Relaxed structures from a DFT study of interstitial H near the interface of Al2O3 on GaN(0001)

They can include metastable forms and reference structures, such as a clean host or a free molecule. Learned potentials proposed many of the starting structures, and made any amorphous part.

A periodic cell (Al52Ga75H5N75O79, charge +1), relaxed in r2SCAN:
286
Lattice="11.4785 0 0 -0.4415 11.47 0 -0.3313 -0.3754 23.6772" pbc="T T T"
N 0.793 10.094 0.029
N 8.74 2.46 0.109
N 2.526 4.005 0.069
N 10.948 4.797 0.131
N 7.85 5.495 0.068
N 6.542 0.173 0.227
N 0.334 1.692 0.186
N 4.739 6.266 0.161
N 1.683 7.067 0.238
N 6.963 8.554 0.153
N 3.907 9.371 0.181
N 10.042 7.826 0.305
N 9.154 10.89 0.282
Ga 7.341 3.723 0.641
Ga 5.154 1.475 0.654
Ga 2.159 2.195 0.69
Ga 4.309 4.467 0.736
Ga 6.537 6.757 0.746
Ga 2.545 10.631 0.731
Ga 8.301 0.733 0.845
Ga 10.476 3.012 0.759
Ga 1.235 5.248 0.781
Ga 9.56 6.002 0.781
Ga 3.477 7.583 0.798
Ga 0.349 8.367 0.816
Ga 5.668 9.831 0.82
Ga 10.967 11.34 0.788
Ga 8.683 9.088 0.88
N 5.177 1.413 2.651
N 2.117 2.204 2.667
N 10.51 2.979 2.717
N 7.366 3.677 2.659
N 4.325 4.489 2.708
N 1.289 5.27 2.726
N 6.476 6.814 2.717
N 3.421 7.587 2.739
N 2.551 10.63 2.699
N 10.957 11.379 2.734
N 8.291 0.702 2.775
N 9.819 6.08 2.755
N 0.395 8.368 2.752
N 8.727 9.099 2.807
N 5.658 9.854 2.76
Ga 3.427 0.93 3.342
Ga 5.592 3.153 3.333
Ga 6.514 0.181 3.368
Ga 0.363 1.692 3.358
Ga 8.744 2.481 3.382
Ga 2.574 3.966 3.359
Ga 11.069 4.701 3.395
Ga 7.405 5.371 3.434
Ga 4.686 6.293 3.358
Ga 1.676 7.059 3.393
Ga 10.129 7.917 3.401
Ga 6.964 8.583 3.417
Ga 3.874 9.371 3.37
Ga 0.819 10.14 3.402
Ga 9.183 10.901 3.398
H 9.178 5.875 3.518
N 6.522 0.183 5.315
N 3.426 0.937 5.3
N 0.351 1.694 5.314
N 8.747 2.471 5.329
N 5.645 3.221 5.29
N 2.544 3.983 5.316
N 10.952 4.747 5.334
N 7.834 5.511 5.29
N 4.757 6.291 5.306
N 1.665 7.044 5.338
N 10.068 7.814 5.336
N 3.87 9.358 5.32
N 0.788 10.109 5.344
N 9.189 10.883 5.343
N 6.971 8.589 5.35
Ga 4.315 4.498 5.935
Ga -0.083 -0.082 5.999
Ga 8.292 0.677 5.97
Ga 5.185 1.44 5.958
Ga 2.107 2.2 5.98
Ga 10.517 2.959 5.989
Ga 7.408 3.71 5.977
Ga 1.237 5.263 6
Ga 9.628 6.029 5.968
Ga 6.516 6.816 5.973
Ga 3.43 7.575 5.961
Ga 0.355 8.328 6
Ga 8.749 9.099 5.985
Ga 5.634 9.875 5.967
Ga 2.548 10.631 5.982
N -0.071 -0.095 7.95
N 8.296 0.669 7.916
N 5.177 1.45 7.897
N 2.099 2.2 7.935
N 10.521 2.951 7.941
N 7.416 3.738 7.907
N 4.316 4.511 7.871
N 9.605 6.019 7.904
N 6.543 6.813 7.898
N 3.428 7.574 7.902
N 0.349 8.312 7.944
N 8.768 9.091 7.926
N 5.634 9.881 7.907
N 2.535 10.629 7.925
N 1.22 5.261 7.96
Ga 5.633 3.232 8.515
Ga 4.767 6.3 8.499
Ga 6.981 8.62 8.525
Ga 3.865 9.365 8.549
Ga 6.514 0.203 8.564
Ga 3.424 0.931 8.592
Ga 0.353 1.668 8.638
Ga 8.743 2.448 8.553
Ga 2.573 3.976 8.551
Ga 10.907 4.747 8.585
Ga 7.844 5.527 8.568
Ga 1.68 7.057 8.586
Ga 10.068 7.789 8.591
Ga 0.793 10.085 8.622
Ga 9.198 10.881 8.587
N 5.634 3.255 10.434
N 4.783 6.322 10.414
N 6.49 0.251 10.506
N 3.401 0.927 10.542
N 8.743 2.453 10.483
N 2.603 3.976 10.506
N 7.818 5.534 10.521
N 10.072 7.752 10.539
N 6.992 8.666 10.45
N 3.856 9.377 10.483
N 9.22 10.888 10.528
N 0.349 1.637 10.628
N 10.877 4.746 10.552
N 1.7 7.031 10.562
N 0.803 10.021 10.581
Ga 1.227 5.218 11.008
Ga 10.478 2.929 11.148
Ga 7.395 3.72 11.056
Ga 4.379 4.558 11.075
Ga 6.513 6.869 11.078
Ga 3.492 7.589 11.094
Ga 8.776 9.111 11.097
Ga 5.635 9.924 11.066
Ga 8.282 0.669 11.185
Ga 5.149 1.522 11.175
Ga 2.127 2.214 11.211
Ga 2.54 10.613 11.214
Ga 9.538 6.021 11.281
Ga 0.341 8.239 11.258
Ga -0.508 11.273 11.305
H 8.316 0.613 12.718
O 1.103 5.035 12.836
O 6.588 7.388 12.837
O 4.791 1.943 12.945
O 7.32 3.372 12.877
O 4.779 4.784 12.913
O 3.885 7.51 12.892
O 9.08 8.966 12.923
O 5.341 9.999 12.879
O 1.835 2.46 13.046
O 10.396 3.009 13.081
O 9.037 6.133 13.132
O -0.245 10.716 13.097
O 2.561 10.841 13.094
O 0.228 7.86 13.162
Al 5.606 3.314 13.745
Al 8.146 7.677 13.667
Al 0.51 3.598 13.793
Al 5.299 8.386 13.81
Al 8.73 2.905 13.888
Al 4.032 6.068 13.92
Al 0.842 6.386 13.938
Al 4.171 10.898 13.938
Al 10.574 9.209 14.073
Al 1.137 11.147 14.311
Al 2.843 2.408 14.527
O 8.655 1.335 14.754
O -0.286 5.239 14.826
O 2.431 6.201 14.761
Al 9.344 5.738 14.911
O 6.968 8.625 14.855
O 5.536 0.475 15.011
O 4.116 3.61 14.99
O 4.253 9.425 14.972
O 5.085 6.86 15.065
O 9.65 7.626 15.101
O 0.42 0.79 15.182
O 3.044 0.753 15.221
O 6.65 2.983 15.226
O 8.98 4.02 15.187
O 0.715 9.629 15.232
O 9.444 10.249 15.221
Al 10.146 0.507 15.374
O 1.358 3.155 15.362
Al 7.024 1.179 15.591
O 7.535 5.948 15.652
Al 7.96 9.647 15.944
Al 6.504 7.322 16.127
Al 7.462 4.227 16.285
Al 4.499 0.847 16.496
Al 2.425 6.5 16.508
Al 0.624 1.985 16.637
Al -0.152 5.073 16.629
O 7.254 11.1 16.562
Al 4.34 3.972 16.718
Al 4.074 9.165 16.661
O 10.326 1.452 16.847
O 0.748 6.512 16.895
O 2.593 8.223 16.851
Al 0.979 9.099 16.888
O 9.736 5.83 16.967
Al 9.622 7.615 17.015
O 7.973 8.278 17.086
O 6.144 1.449 17.208
O 3.81 2.377 17.273
O 5.918 4.536 17.359
O 3.225 5.219 17.42
O 5.331 8.061 17.352
O 10.769 8.904 17.435
O -0.004 3.569 17.517
O 3.976 10.76 17.461
O 8.497 3.827 17.776
Al 9.547 2.462 18.031
Al 7.139 0.373 18.079
O 1.514 1.409 18.127
O 1.556 9.86 18.475
Al 9.059 5.368 18.695
O 8.486 1.191 18.766
Al 3.277 2.32 18.953
O 9.694 7.228 19.012
Al 5.071 7.682 19.064
Al 10.266 9.308 19.112
Al 1.527 -0.018 19.204
Al 5.886 4.641 19.178
O 5.903 10.798 19.254
O -0.634 11.027 19.302
Al 0.301 3.474 19.387
O 2.127 3.682 19.364
Al 2.921 5.327 19.37
O 4.646 6.015 19.431
O 3.747 8.816 19.435
O 8.68 10.126 19.371
Al 4.088 10.659 19.355
O 10.554 2.203 19.507
O 10.694 4.962 19.475
O 1.666 6.648 19.461
O 3.391 0.609 19.602
Al 1.94 8.451 19.649
Al 9.858 0.504 19.679
O 4.803 3.278 19.665
O 7.526 5.212 19.704
Al -0.2 6.674 19.822
O 6.499 8.094 19.942
Al 7.108 9.69 19.866
O 0.109 8.514 20.085
O 1.574 -0.276 21.135
O 6.729 2.091 21.348
O 0.527 3.618 21.321
O 3.035 5.143 21.302
O 3.979 10.63 21.326
O 9.323 0.633 21.417
Al 5.231 2.941 21.532
O 5.803 4.771 21.548
O 2.037 8.653 21.473
O 3.405 2.289 21.552
O 8.953 3.864 21.591
Al 7.595 5.131 21.623
O 10.787 6.327 21.57
O 7.233 9.76 21.641
Al 3.162 0.462 21.662
O 8.017 6.914 21.74
O 4.83 7.645 21.75
O 10.02 9.26 21.754
Al 0.472 9.594 21.754
Al 8.347 2.133 21.89
Al 2.231 3.643 21.85
Al 10.604 4.527 21.907
Al 6.628 8.07 21.882
Al 4.471 5.899 21.968
Al 3.664 9.01 21.999
Al 9.626 7.528 22.147
Al 8.759 10.478 22.137
H -0.017 1.296 22.841
H 6.25 -0.236 22.883
H 1.346 6.72 22.894
N 3.088 0.513 23.643
N 5.252 2.86 23.646

A periodic cell (Al52Ga75H5N75O79, charge +1), relaxed in r2SCAN:
286
Lattice="11.4785 0 0 -0.4415 11.47 0 -0.3313 -0.3754 23.6772" pbc="T T T"
N 7.855 5.491 0.049
N 0.79 10.084 0.034
N 8.741 2.448 0.098
N 2.52 4.002 0.076
N 10.952 4.781 0.111
N 6.959 8.553 0.149
N 6.535 0.17 0.228
N 0.333 1.682 0.184
N 4.739 6.262 0.16
N 1.679 7.059 0.248
N 3.901 9.363 0.185
N 10.041 7.83 0.29
N 9.151 10.882 0.282
Ga 7.345 3.715 0.627
Ga 5.151 1.477 0.661
Ga 2.155 2.19 0.692
Ga 4.305 4.465 0.737
Ga 6.54 6.753 0.746
Ga 2.54 10.624 0.735
Ga 8.298 0.724 0.839
Ga 10.474 3.005 0.751
Ga 1.221 5.239 0.789
Ga 9.583 6 0.777
Ga 3.475 7.572 0.808
Ga 0.34 8.355 0.824
Ga 5.663 9.826 0.817
Ga 10.963 11.332 0.789
Ga 8.68 9.079 0.88
N 7.383 3.68 2.647
N 5.179 1.434 2.659
N 2.109 2.199 2.667
N 10.503 2.969 2.712
N 4.303 4.488 2.708
N 1.223 5.262 2.738
N 9.607 6.003 2.745
N 6.521 6.779 2.723
N 2.535 10.619 2.705
N 10.95 11.37 2.735
N 8.288 0.681 2.772
N 3.432 7.561 2.751
N 0.35 8.326 2.765
N 8.719 9.08 2.811
N 5.644 9.851 2.76
Ga 7.82 5.442 3.188
Ga 3.425 0.931 3.334
Ga 0.354 1.691 3.35
Ga 8.737 2.466 3.349
Ga 5.622 3.204 3.311
Ga 2.543 3.972 3.349
Ga 4.75 6.27 3.347
Ga 6.505 0.183 3.357
Ga 10.944 4.741 3.376
Ga 1.669 7.041 3.387
Ga 10.063 7.798 3.378
Ga 6.947 8.569 3.395
Ga 3.863 9.357 3.365
Ga 0.793 10.111 3.395
Ga 9.18 10.876 3.391
H 8.152 6.561 4.889
N 6.521 0.194 5.31
N 3.429 0.943 5.297
N 0.349 1.688 5.312
N 8.749 2.492 5.312
N 5.657 3.251 5.28
N 2.546 3.977 5.312
N 10.968 4.733 5.338
N 7.877 5.647 5.275
N 4.728 6.292 5.308
N 1.653 7.042 5.339
N 10.055 7.793 5.344
N 6.959 8.581 5.349
N 3.865 9.361 5.32
N 0.784 10.108 5.342
N 9.183 10.88 5.343
Ga 5.185 1.452 5.946
Ga 4.305 4.501 5.931
Ga 11.393 -0.085 5.995
Ga 8.291 0.68 5.96
Ga 2.104 2.198 5.975
Ga 10.527 2.954 5.987
Ga 7.399 3.681 5.957
Ga 1.252 5.255 5.994
Ga 6.412 6.851 6.022
Ga 3.407 7.582 5.956
Ga 0.348 8.332 5.99
Ga 8.743 9.097 5.988
Ga 5.628 9.886 5.958
Ga 2.545 10.636 5.975
Ga 9.75 6.014 6.054
N -0.073 -0.092 7.948
N 8.296 0.683 7.908
N 5.181 1.465 7.888
N 2.098 2.204 7.933
N 10.525 2.956 7.941
N 7.423 3.769 7.873
N 4.313 4.519 7.869
N 6.529 6.824 7.925
N 3.423 7.581 7.902
N 0.347 8.318 7.941
N 8.765 9.095 7.93
N 5.633 9.891 7.902
N 2.536 10.636 7.921
N 1.222 5.263 7.962
N 9.623 6.024 7.955
Ga 8.746 2.461 8.544
Ga 5.634 3.246 8.506
Ga 4.749 6.304 8.516
Ga 6.978 8.637 8.536
Ga 3.863 9.372 8.546
Ga 6.513 0.213 8.557
Ga 3.426 0.938 8.586
Ga 0.355 1.668 8.639
Ga 2.573 3.978 8.553
Ga 10.923 4.74 8.613
Ga 7.845 5.545 8.575
Ga 1.675 7.062 8.587
Ga 10.073 7.808 8.612
Ga 0.794 10.09 8.62
Ga 9.197 10.89 8.586
N 5.64 3.265 10.423
N 4.778 6.326 10.425
N 6.491 0.257 10.498
N 3.403 0.934 10.537
N 8.741 2.465 10.473
N 2.605 3.979 10.509
N 7.817 5.543 10.522
N 6.99 8.675 10.457
N 3.855 9.383 10.482
N 9.218 10.895 10.527
N 0.349 1.641 10.629
N 10.882 4.747 10.57
N 1.698 7.036 10.565
N 10.072 7.763 10.553
N 0.804 10.026 10.579
Ga 1.233 5.223 11.019
Ga 7.396 3.728 11.06
Ga 4.38 4.56 11.081
Ga 6.51 6.877 11.083
Ga 3.488 7.598 11.1
Ga 8.773 9.121 11.108
Ga 5.633 9.932 11.069
Ga 8.281 0.679 11.178
Ga 5.152 1.529 11.167
Ga 2.127 2.217 11.216
Ga 10.477 2.93 11.155
Ga 2.541 10.621 11.212
Ga 9.54 6.028 11.289
Ga 0.343 8.247 11.268
Ga -0.508 11.276 11.306
H 8.315 0.632 12.71
O 1.108 5.038 12.844
O 6.588 7.392 12.841
O 4.8 1.946 12.934
O 7.32 3.378 12.876
O 4.778 4.786 12.916
O 3.883 7.516 12.895
O 9.076 8.971 12.93
O 5.339 10.004 12.88
O 1.833 2.463 13.05
O 10.392 3.008 13.083
O 9.034 6.135 13.135
O -0.247 10.716 13.096
O 2.558 10.845 13.091
O 0.228 7.861 13.168
Al 5.603 3.314 13.747
Al 8.145 7.679 13.675
Al 0.504 3.602 13.799
Al 5.299 8.39 13.815
Al 8.724 2.905 13.892
Al 4.03 6.072 13.923
Al 0.841 6.387 13.947
Al 4.167 10.901 13.939
Al 10.572 9.211 14.08
Al 1.133 11.15 14.311
Al 2.833 2.411 14.539
O 8.651 1.332 14.752
O -0.29 5.236 14.826
O 2.43 6.203 14.765
Al 9.34 5.738 14.917
O 6.966 8.628 14.859
O 5.529 0.481 15.01
O 4.116 3.605 14.991
O 4.25 9.428 14.974
O 5.085 6.863 15.065
O 9.648 7.626 15.103
O 0.414 0.793 15.178
O 3.037 0.752 15.22
O 6.652 2.983 15.224
O 8.979 4.019 15.189
O 0.711 9.634 15.234
O 9.441 10.249 15.225
Al 10.141 0.506 15.374
O 1.351 3.157 15.368
Al 7.02 1.178 15.593
O 7.531 5.947 15.651
Al 7.958 9.647 15.951
Al 6.502 7.322 16.131
Al 7.459 4.226 16.289
Al 4.495 0.847 16.499
Al 2.421 6.499 16.512
Al 0.618 1.98 16.641
Al -0.157 5.067 16.631
O 7.248 11.1 16.563
Al 4.339 3.97 16.722
Al 4.07 9.165 16.663
O 10.32 1.444 16.849
O 2.587 8.224 16.849
O 0.744 6.504 16.895
Al 0.976 9.106 16.891
O 9.731 5.827 16.964
Al 9.62 7.612 17.021
O 7.969 8.275 17.088
O 6.14 1.45 17.208
O 3.805 2.375 17.272
O 5.916 4.533 17.362
O 3.226 5.219 17.417
O 5.326 8.06 17.352
O 10.767 8.903 17.436
O -0.016 3.561 17.515
O 3.972 10.76 17.461
O 8.495 3.825 17.776
Al 9.547 2.461 18.032
Al 7.135 0.375 18.082
O 1.508 1.403 18.125
O 1.554 9.861 18.476
Al 9.055 5.364 18.697
O 8.482 1.192 18.767
Al 3.278 2.319 18.956
O 9.693 7.224 19.008
Al 5.066 7.68 19.065
Al 10.265 9.307 19.115
Al 1.525 -0.019 19.209
Al 5.883 4.639 19.187
O 5.899 10.799 19.254
O -0.636 11.024 19.305
Al 0.302 3.468 19.386
O 2.126 3.681 19.351
Al 2.919 5.323 19.371
O 4.642 6.014 19.429
O 3.742 8.815 19.431
O 8.676 10.124 19.359
Al 4.084 10.657 19.358
O 10.553 2.199 19.507
O 10.694 4.958 19.47
O 1.666 6.645 19.458
O 3.387 0.607 19.603
Al 1.938 8.449 19.649
Al 9.855 0.5 19.676
O 4.798 3.273 19.663
O 7.524 5.211 19.703
Al -0.2 6.67 19.818
O 6.495 8.094 19.939
Al 7.105 9.69 19.863
O 0.109 8.508 20.081
O 1.572 -0.28 21.14
O 6.723 2.085 21.344
O 0.529 3.613 21.313
O 3.033 5.137 21.302
O 3.974 10.625 21.328
O 9.32 0.626 21.412
Al 5.227 2.937 21.533
O 5.798 4.768 21.537
O 2.033 8.648 21.473
O 3.398 2.286 21.553
O 8.951 3.857 21.579
Al 7.593 5.128 21.632
O 10.785 6.323 21.563
O 7.232 9.758 21.637
Al 3.158 0.458 21.668
O 8.015 6.915 21.731
O 4.826 7.642 21.746
O 10.019 9.26 21.743
Al 0.469 9.589 21.758
Al 8.344 2.127 21.881
Al 2.228 3.64 21.859
Al 10.602 4.519 21.895
Al 6.626 8.068 21.88
Al 4.469 5.896 21.969
Al 3.66 9.004 22.003
Al 9.623 7.526 22.137
Al 8.758 10.475 22.137
H -0.017 1.284 22.84
H 6.239 -0.237 22.884
H 1.344 6.712 22.905
N 3.086 0.507 23.649
N 5.248 2.858 23.643

A periodic cell (Al52Ga75H5N75O79, charge +1), relaxed in r2SCAN:
286
Lattice="11.4785 0 0 -0.4415 11.47 0 -0.3313 -0.3754 23.6772" pbc="T T T"
N 7.862 5.5 0.038
N 0.801 10.099 0.026
N 8.743 2.463 0.107
N 2.531 4.008 0.074
N 10.959 4.786 0.11
N 6.542 0.177 0.229
N 0.341 1.692 0.184
N 4.757 6.267 0.169
N 1.698 7.06 0.237
N 6.964 8.558 0.15
N 3.909 9.368 0.185
N 10.051 7.837 0.299
N 9.157 10.898 0.277
Ga 5.163 1.489 0.664
Ga 2.164 2.199 0.691
Ga 7.355 3.74 0.664
Ga 4.317 4.471 0.743
Ga 2.553 10.635 0.731
Ga 8.301 0.74 0.841
Ga 10.479 3.011 0.755
Ga 1.229 5.242 0.784
Ga 9.579 5.993 0.777
Ga 6.561 6.753 0.767
Ga 3.492 7.576 0.808
Ga 0.367 8.364 0.789
Ga 5.671 9.834 0.817
Ga 10.97 11.343 0.782
Ga 8.68 9.098 0.863
N 5.189 1.447 2.661
N 2.116 2.206 2.667
N 10.506 2.974 2.714
N 7.401 3.733 2.674
N 4.312 4.495 2.711
N 1.232 5.265 2.734
N 9.623 6.013 2.74
N 6.541 6.793 2.737
N 0.394 8.342 2.738
N 2.547 10.629 2.703
N 10.957 11.379 2.732
N 8.29 0.696 2.774
N 3.446 7.565 2.752
N 8.734 9.098 2.798
N 5.653 9.86 2.76
Ga 10.108 7.815 3.226
Ga 3.437 0.943 3.333
Ga 0.36 1.702 3.348
Ga 5.643 3.218 3.325
Ga 7.845 5.496 3.349
Ga 6.509 0.193 3.362
Ga 8.73 2.489 3.362
Ga 2.555 3.977 3.351
Ga 10.951 4.744 3.373
Ga 4.771 6.274 3.351
Ga 1.689 7.037 3.372
Ga 6.958 8.579 3.394
Ga 3.872 9.361 3.361
Ga 0.804 10.127 3.38
Ga 9.183 10.896 3.385
H 8.983 7.527 4.972
N 6.514 0.183 5.315
N 3.417 0.931 5.297
N 0.355 1.687 5.31
N 8.739 2.482 5.323
N 5.64 3.223 5.29
N 2.544 3.984 5.314
N 10.961 4.72 5.335
N 7.859 5.524 5.316
N 4.758 6.294 5.31
N 1.635 7.037 5.329
N 9.936 7.765 5.285
N 3.855 9.353 5.316
N 0.758 10.093 5.332
N 9.184 10.918 5.341
N 6.979 8.596 5.351
Ga 5.178 1.447 5.948
Ga 4.316 4.498 5.927
Ga 3.429 7.565 5.949
Ga 11.391 -0.071 6
Ga 8.271 0.71 5.966
Ga 2.107 2.202 5.974
Ga 10.514 2.935 5.984
Ga 7.393 3.734 5.954
Ga 1.233 5.244 5.994
Ga 9.626 5.885 6.038
Ga 6.523 6.797 5.965
Ga 0.4 8.338 6.003
Ga 5.617 9.875 5.959
Ga 2.541 10.631 5.971
Ga 8.684 9.225 6.055
N -0.083 -0.097 7.95
N 8.285 0.67 7.916
N 5.166 1.448 7.892
N 2.091 2.198 7.933
N 10.514 2.946 7.943
N 7.408 3.739 7.902
N 4.309 4.511 7.868
N 9.604 6.006 7.945
N 6.536 6.815 7.901
N 3.411 7.571 7.894
N 0.319 8.303 7.92
N 5.622 9.88 7.903
N 2.518 10.623 7.916
N 1.21 5.254 7.959
N 8.755 9.102 7.956
Ga 5.626 3.23 8.51
Ga 2.571 3.973 8.549
Ga 4.757 6.298 8.495
Ga 6.955 8.616 8.538
Ga 3.852 9.361 8.542
Ga 6.501 0.203 8.562
Ga 3.415 0.928 8.585
Ga 0.348 1.668 8.64
Ga 8.73 2.452 8.553
Ga 10.91 4.731 8.609
Ga 7.823 5.521 8.58
Ga 1.669 7.046 8.582
Ga 10.049 7.782 8.603
Ga 0.778 10.085 8.62
Ga 9.189 10.901 8.611
N 5.626 3.253 10.432
N 4.773 6.322 10.412
N 6.478 0.251 10.504
N 3.392 0.922 10.536
N 8.735 2.451 10.486
N 2.597 3.974 10.504
N 7.806 5.533 10.53
N 10.06 7.753 10.543
N 6.979 8.667 10.458
N 3.845 9.375 10.476
N 9.209 10.891 10.543
N 0.341 1.633 10.628
N 10.873 4.74 10.568
N 1.687 7.03 10.554
N 0.791 10.014 10.574
Ga 1.224 5.215 11.015
Ga 7.385 3.716 11.059
Ga 4.373 4.557 11.075
Ga 6.5 6.868 11.086
Ga 3.482 7.589 11.092
Ga 8.763 9.112 11.107
Ga 5.621 9.927 11.071
Ga 8.266 0.672 11.193
Ga 5.136 1.521 11.175
Ga 2.12 2.211 11.208
Ga 10.47 2.922 11.158
Ga 2.531 10.61 11.21
Ga 9.529 6.018 11.289
Ga 0.331 8.236 11.264
Ga -0.515 11.271 11.311
H 8.288 0.61 12.725
O 1.108 5.034 12.841
O 6.58 7.392 12.842
O 4.775 1.947 12.947
O 7.315 3.367 12.877
O 4.778 4.786 12.911
O 3.878 7.513 12.889
O 9.073 8.963 12.928
O 5.324 10.007 12.88
O 1.832 2.455 13.04
O 10.395 3.006 13.087
O 9.032 6.134 13.137
O -0.25 10.708 13.097
O 2.55 10.835 13.086
O 0.224 7.853 13.16
Al 5.603 3.314 13.749
Al 8.138 7.675 13.675
Al 0.512 3.595 13.797
Al 5.29 8.395 13.814
Al 8.725 2.908 13.895
Al 4.031 6.071 13.919
Al 0.843 6.384 13.945
Al 4.155 10.911 13.947
Al 10.568 9.202 14.082
Al 1.132 11.137 14.31
Al 2.854 2.399 14.514
O 8.659 1.334 14.753
O -0.284 5.235 14.829
O 2.433 6.202 14.761
Al 9.345 5.74 14.918
O 6.964 8.631 14.858
O 5.543 0.479 15.01
O 4.122 3.606 14.989
O 4.245 9.432 14.975
O 5.081 6.867 15.064
O 9.65 7.629 15.103
O 3.059 0.739 15.204
O 0.426 0.782 15.184
O 6.656 2.984 15.225
O 8.978 4.024 15.189
O 0.711 9.618 15.23
O 9.443 10.251 15.222
Al 10.15 0.508 15.376
O 1.37 3.145 15.355
Al 7.03 1.18 15.594
O 7.532 5.953 15.65
Al 7.959 9.65 15.948
Al 6.501 7.326 16.129
Al 7.461 4.231 16.288
Al 4.508 0.849 16.499
Al 2.429 6.505 16.507
Al 0.632 1.989 16.636
Al -0.149 5.085 16.635
O 7.257 11.104 16.566
Al 4.34 3.972 16.719
Al 4.075 9.171 16.666
O 10.331 1.465 16.84
O 0.746 6.532 16.883
O 2.597 8.226 16.852
Al 0.976 9.09 16.888
O 9.735 5.834 16.964
Al 9.62 7.619 17.023
O 7.97 8.28 17.087
O 6.15 1.454 17.209
O 3.812 2.375 17.271
O 5.918 4.537 17.36
O 3.223 5.22 17.414
O 5.331 8.066 17.352
O 10.765 8.912 17.436
O 0.013 3.578 17.511
O 3.981 10.766 17.464
O 8.5 3.831 17.776
Al 9.55 2.466 18.03
Al 7.143 0.378 18.084
O 1.516 1.408 18.123
O 1.556 9.86 18.471
Al 9.06 5.37 18.699
O 8.492 1.195 18.764
Al 3.291 2.324 18.957
O 9.697 7.229 19.008
Al 5.072 7.685 19.064
Al 10.27 9.316 19.114
Al 1.533 -0.015 19.203
Al 5.889 4.644 19.187
O 5.907 10.803 19.257
O -0.629 11.032 19.306
Al 0.313 3.476 19.382
O 2.138 3.685 19.358
Al 2.926 5.33 19.372
O 4.647 6.018 19.422
O 3.748 8.821 19.432
O 8.683 10.131 19.367
Al 4.093 10.662 19.361
O 10.562 2.209 19.499
O 10.702 4.965 19.468
O 1.669 6.65 19.456
O 3.396 0.612 19.603
Al 1.944 8.454 19.647
Al 9.864 0.512 19.68
O 4.807 3.277 19.663
O 7.529 5.217 19.704
Al -0.197 6.677 19.821
O 6.499 8.099 19.94
Al 7.112 9.694 19.866
O 0.112 8.516 20.081
O 1.581 -0.272 21.135
O 6.729 2.085 21.344
O 0.537 3.62 21.311
O 3.041 5.148 21.305
O 3.981 10.63 21.329
O 9.327 0.639 21.414
Al 5.238 2.943 21.539
O 5.804 4.773 21.535
O 2.039 8.654 21.471
O 3.41 2.293 21.555
O 8.958 3.863 21.578
Al 7.599 5.135 21.637
O 10.79 6.329 21.566
O 7.238 9.764 21.639
Al 3.168 0.465 21.667
O 8.022 6.923 21.732
O 4.831 7.646 21.747
O 10.026 9.267 21.748
Al 0.476 9.599 21.751
Al 8.346 2.138 21.891
Al 2.237 3.647 21.856
Al 10.608 4.523 21.895
Al 6.631 8.073 21.882
Al 4.479 5.9 21.978
Al 3.666 9.008 22.002
Al 9.629 7.532 22.142
Al 8.764 10.485 22.132
H -0.01 1.297 22.839
H 6.245 -0.228 22.884
H 1.374 6.703 22.893
N 3.097 0.517 23.648
N 5.264 2.868 23.651
